Relaxed structures: P63/mmc GaS(0001) on Immm LiC(112)

8 cells of GaS(0001) on 4 of LiC(112), with [1-100] along [3-1-1]; the film is strained by +4.7% and +1.3% in the plane and −1.5% along its normal. The learned potential PET-MAD placed the film on the substrate, for up to three pairs of terminations. DFT then relaxed up to 6 Å on each side of the interface, with the rest of the substrate held and the rest of the film rigid, and the same atoms of each slab alone.

The interface (80 C, 48 Ga, 80 Li and 48 S atoms), relaxed in r2SCAN+rVV10:
256
Lattice="-2.725 5.8591 0 -13.3229 -5.8591 0 0 0 53.76" pbc="T T F"
C -13.351 -2.676 6.617
C -9.338 -2.676 6.617
C -8.052 3.183 6.617
C -4.04 3.183 6.617
Li -11.23 -3.574 6.76
Li -9.943 2.285 6.76
Li -5.931 2.285 6.76
Li -1.92 2.285 6.76
Li -14.63 -0.932 6.886
Li -10.618 -0.932 6.886
Li -6.606 -0.932 6.886
Li -2.594 -0.932 6.886
C -12.557 -1.785 6.983
C -8.545 -1.785 6.983
C -4.533 -1.785 6.983
C -3.246 4.074 6.983
C -14.44 0.654 8.371
C -10.428 0.654 8.371
C -6.416 0.654 8.371
C -2.404 0.654 8.371
Li -12.368 -0.384 8.646
Li -8.356 -0.384 8.646
Li -4.344 -0.384 8.646
Li -3.057 5.475 8.646
Li -13.098 -3.311 8.745
Li -9.086 -3.311 8.745
Li -7.799 2.548 8.745
Li -3.787 2.548 8.745
C -11.019 -4.37 8.982
C -9.732 1.489 8.982
C -5.72 1.489 8.982
C -1.708 1.489 8.982
C -12.872 -1.884 10.422
C -8.86 -1.884 10.422
C -4.848 -1.884 10.422
C -3.561 3.975 10.422
Li -10.775 -2.937 10.629
Li -6.763 -2.937 10.629
Li -5.476 2.922 10.629
Li -1.464 2.922 10.629
Li -14.207 0.016 10.699
Li -10.195 0.016 10.699
Li -6.183 0.016 10.699
Li -2.171 0.016 10.699
C -12.112 -1.021 10.906
C -8.1 -1.021 10.906
C -4.088 -1.021 10.906
C -2.801 4.838 10.906
C -11.26 -4.423 12.362
C -9.973 1.436 12.362
C -5.961 1.436 12.362
C -1.949 1.436 12.362
Li -13.174 -5.465 12.573
Li -11.887 0.394 12.573
Li -7.875 0.394 12.573
Li -3.863 0.394 12.573
Li -12.607 -2.518 12.658
Li -8.595 -2.518 12.658
Li -7.309 3.341 12.658
Li -3.297 3.341 12.658
C -10.509 -3.56 12.87
C -9.223 2.299 12.87
C -5.211 2.299 12.87
C -1.199 2.299 12.87
C -12.386 -1.105 14.315
C -8.374 -1.105 14.315
C -4.362 -1.105 14.315
C -3.075 4.754 14.315
Li -14.3 -2.146 14.527
Li -10.289 -2.146 14.527
Li -6.277 -2.146 14.527
Li -4.989 3.713 14.527
Li -13.734 0.8 14.612
Li -9.722 0.8 14.612
Li -5.71 0.8 14.612
Li -1.698 0.8 14.612
C -15.648 -0.242 14.824
C -11.636 -0.242 14.824
C -7.624 -0.242 14.824
C -3.612 -0.242 14.824
C -10.788 -3.646 16.269
C -9.501 2.213 16.269
C -5.489 2.213 16.269
C -1.477 2.213 16.269
Li -12.702 -4.687 16.481
Li -11.415 1.172 16.481
Li -7.403 1.172 16.481
Li -3.391 1.172 16.481
Li -12.135 -1.741 16.566
Li -8.123 -1.741 16.566
Li -4.111 -1.741 16.566
Li -2.824 4.118 16.566
C -14.049 -2.782 16.777
C -10.037 -2.782 16.777
C -8.75 3.077 16.777
C -4.738 3.077 16.777
C -11.914 -0.327 18.223
C -7.902 -0.327 18.223
C -3.89 -0.327 18.223
C -2.603 5.532 18.223
Li -13.828 -1.369 18.435
Li -9.816 -1.369 18.435
Li -5.804 -1.369 18.435
Li -4.517 4.49 18.435
Li -10.536 -4.282 18.519
Li -9.249 1.577 18.519
Li -5.237 1.577 18.519
Li -1.225 1.577 18.519
C -12.45 -5.323 18.731
C -11.163 0.536 18.731
C -7.151 0.536 18.731
C -3.139 0.536 18.731
C -14.326 -2.88 20.192
C -10.327 -2.876 20.195
C -9.033 2.988 20.186
C -5.013 2.983 20.184
Li -12.233 -3.92 20.402
Li -2.909 1.943 20.392
Li -10.951 1.953 20.393
Li -6.928 1.953 20.384
Li -11.672 -0.959 20.475
Li -7.65 -0.962 20.463
Li -3.627 -0.963 20.468
Li -2.338 4.901 20.475
C -13.572 -2.013 20.684
C -9.567 -2.003 20.668
C -5.544 -2.007 20.669
C -4.249 3.848 20.664
C -12.695 -5.396 22.117
C -11.434 0.472 22.104
C -7.403 0.473 22.079
C -3.381 0.461 22.101
Li -9.351 -0.564 22.298
Li -5.311 -0.587 22.32
Li -4.014 5.257 22.327
Li -13.36 -0.599 22.352
Li -8.783 2.345 22.442
Li -4.75 2.323 22.429
Li -14.068 -3.523 22.473
Li -10.097 -3.516 22.465
C -10.736 1.314 22.708
C -6.708 1.3 22.708
C -2.683 1.285 22.729
C -12.027 -4.57 22.775
C -13.888 -2.137 24.136
C -9.917 -2.135 24.128
C -5.882 -2.115 24.098
C -4.545 3.714 24.054
Li -7.805 -2.99 24.177
Li -2.464 2.815 24.246
Li -6.476 2.853 24.173
Li -11.812 -3.024 24.287
C -9.07 -1.241 24.343
Li -11.215 -0.297 24.333
Li -7.202 -0.325 24.276
Li -3.144 -0.343 24.315
C -5.005 -1.279 24.409
Li -15.194 -0.328 24.417
C -3.724 4.58 24.425
C -13.067 -1.249 24.453
S -11.917 -2.605 27.428
S -14.978 -0.366 27.42
S -11.619 1.07 27.415
S -1.974 1.816 27.404
S -8.574 -1.117 27.502
S -5.294 0.371 27.453
S -8.302 2.523 27.458
S -5.008 4.016 27.48
Ga -14.052 -2.322 28.417
Ga -11.013 -4.527 28.463
Ga -7.683 -3.072 28.482
Ga -4.391 -1.581 28.472
Ga -10.707 -0.868 28.458
Ga -1.046 -0.115 28.454
Ga -7.386 0.618 28.517
Ga -4.079 2.084 28.48
Ga -11.021 -4.52 30.906
Ga -7.694 -3.059 30.914
Ga -14.056 -2.321 30.885
Ga -4.374 -1.586 30.907
Ga -10.727 -0.855 30.903
Ga -1.036 -0.118 30.901
Ga -7.389 0.613 30.931
Ga -4.059 2.073 30.914
S -11.94 -2.581 31.927
S -8.609 -1.116 31.927
S -14.968 -0.384 31.927
S -5.279 0.348 31.927
S -11.637 1.081 31.927
S -1.948 1.813 31.927
S -8.307 2.546 31.927
S -4.976 4.01 31.927
S -11.026 -4.508 35.048
S -7.695 -3.043 35.048
S -14.054 -2.31 35.048
S -4.365 -1.578 35.048
S -10.723 -0.846 35.048
S -1.034 -0.113 35.048
S -7.393 0.619 35.048
S -4.062 2.084 35.048
Ga -11.939 -2.57 36.077
Ga -8.608 -1.106 36.077
Ga -14.967 -0.373 36.077
Ga -5.277 0.359 36.077
Ga -11.636 1.091 36.077
Ga -1.947 1.824 36.077
Ga -8.305 2.556 36.077
Ga -4.975 4.021 36.077
Ga -11.937 -2.57 38.517
Ga -8.607 -1.105 38.517
Ga -14.965 -0.373 38.517
Ga -5.276 0.359 38.517
Ga -11.634 1.092 38.517
Ga -1.945 1.824 38.517
Ga -8.304 2.556 38.517
Ga -4.973 4.021 38.517
S -11.025 -4.507 39.544
S -7.694 -3.042 39.544
S -14.053 -2.31 39.544
S -4.363 -1.578 39.544
S -10.722 -0.845 39.544
S -1.033 -0.113 39.544
S -7.391 0.619 39.544
S -4.06 2.084 39.544
S -11.941 -2.583 42.666
S -8.611 -1.118 42.666
S -14.969 -0.385 42.666
S -5.28 0.347 42.666
S -11.639 1.079 42.666
S -1.949 1.812 42.666
S -8.308 2.544 42.666
S -4.977 4.009 42.666
Ga -11.03 -4.518 43.693
Ga -7.699 -3.054 43.693
Ga -14.058 -2.321 43.693
Ga -4.368 -1.589 43.693
Ga -10.727 -0.857 43.693
Ga -1.038 -0.124 43.693
Ga -7.396 0.608 43.693
Ga -4.066 2.073 43.693
Ga -11.028 -4.518 46.142
Ga -7.698 -3.053 46.142
Ga -14.056 -2.321 46.142
Ga -4.367 -1.589 46.142
Ga -10.725 -0.856 46.142
Ga -1.036 -0.124 46.142
Ga -7.395 0.608 46.142
Ga -4.064 2.073 46.142
S -11.942 -2.582 47.178
S -8.612 -1.117 47.178
S -14.97 -0.385 47.178
S -5.281 0.347 47.178
S -11.639 1.08 47.178
S -1.95 1.812 47.178
S -8.309 2.545 47.178
S -4.978 4.009 47.178

The strained slab of P63/mmc GaS(0001) alone (48 Ga and 48 S atoms), relaxed in r2SCAN+rVV10:
96
Lattice="-2.725 5.8591 0 -13.3229 -5.8591 0 0 0 33.6" pbc="T T F"
S -11.939 -2.58 6.941
S -8.609 -1.116 6.942
S -14.966 -0.383 6.942
S -5.277 0.348 6.943
S -11.637 1.081 6.941
S -1.947 1.814 6.942
S -8.307 2.545 6.942
S -4.974 4.011 6.943
Ga -11.026 -4.516 7.965
Ga -7.696 -3.053 7.965
Ga -14.054 -2.32 7.965
Ga -4.364 -1.589 7.965
Ga -10.723 -0.855 7.965
Ga -1.033 -0.123 7.965
Ga -7.392 0.609 7.965
Ga -4.061 2.074 7.965
Ga -11.024 -4.515 10.408
Ga -7.693 -3.051 10.408
Ga -14.052 -2.318 10.408
Ga -4.362 -1.586 10.408
Ga -10.721 -0.854 10.408
Ga -1.032 -0.121 10.408
Ga -7.39 0.611 10.408
Ga -4.059 2.076 10.408
S -11.937 -2.579 11.431
S -8.607 -1.114 11.431
S -14.965 -0.382 11.431
S -5.276 0.351 11.431
S -11.634 1.083 11.431
S -1.945 1.816 11.431
S -8.304 2.548 11.431
S -4.973 4.013 11.431
S -11.023 -4.505 14.551
S -7.693 -3.04 14.551
S -14.051 -2.308 14.551
S -4.362 -1.576 14.551
S -10.72 -0.843 14.551
S -1.031 -0.111 14.551
S -7.39 0.622 14.551
S -4.059 2.086 14.551
Ga -11.936 -2.568 15.58
Ga -8.605 -1.103 15.58
Ga -14.964 -0.371 15.58
Ga -5.275 0.361 15.58
Ga -11.633 1.094 15.58
Ga -1.944 1.826 15.58
Ga -8.303 2.559 15.58
Ga -4.972 4.023 15.58
Ga -11.934 -2.568 18.021
Ga -8.604 -1.103 18.021
Ga -14.962 -0.371 18.021
Ga -5.273 0.362 18.021
Ga -11.632 1.094 18.021
Ga -1.942 1.826 18.021
Ga -8.301 2.559 18.021
Ga -4.97 4.024 18.021
S -11.022 -4.505 19.047
S -7.691 -3.04 19.047
S -14.05 -2.308 19.047
S -4.36 -1.575 19.047
S -10.719 -0.843 19.047
S -1.03 -0.11 19.047
S -7.388 0.622 19.047
S -4.057 2.087 19.047
S -11.939 -2.58 22.17
S -8.608 -1.115 22.17
S -14.966 -0.383 22.17
S -5.277 0.349 22.17
S -11.636 1.082 22.17
S -1.946 1.814 22.17
S -8.305 2.547 22.17
S -4.974 4.011 22.17
Ga -11.027 -4.516 23.197
Ga -7.696 -3.051 23.197
Ga -14.055 -2.319 23.197
Ga -4.365 -1.586 23.197
Ga -10.724 -0.854 23.197
Ga -1.035 -0.122 23.197
Ga -7.393 0.611 23.197
Ga -4.063 2.075 23.197
Ga -11.025 -4.516 25.645
Ga -7.695 -3.051 25.645
Ga -14.053 -2.319 25.645
Ga -4.364 -1.586 25.645
Ga -10.723 -0.854 25.645
Ga -1.033 -0.122 25.645
Ga -7.392 0.611 25.645
Ga -4.061 2.076 25.645
S -11.939 -2.58 26.681
S -8.609 -1.115 26.681
S -14.967 -0.383 26.681
S -5.278 0.35 26.681
S -11.636 1.082 26.681
S -1.947 1.814 26.681
S -8.306 2.547 26.681
S -4.975 4.012 26.681
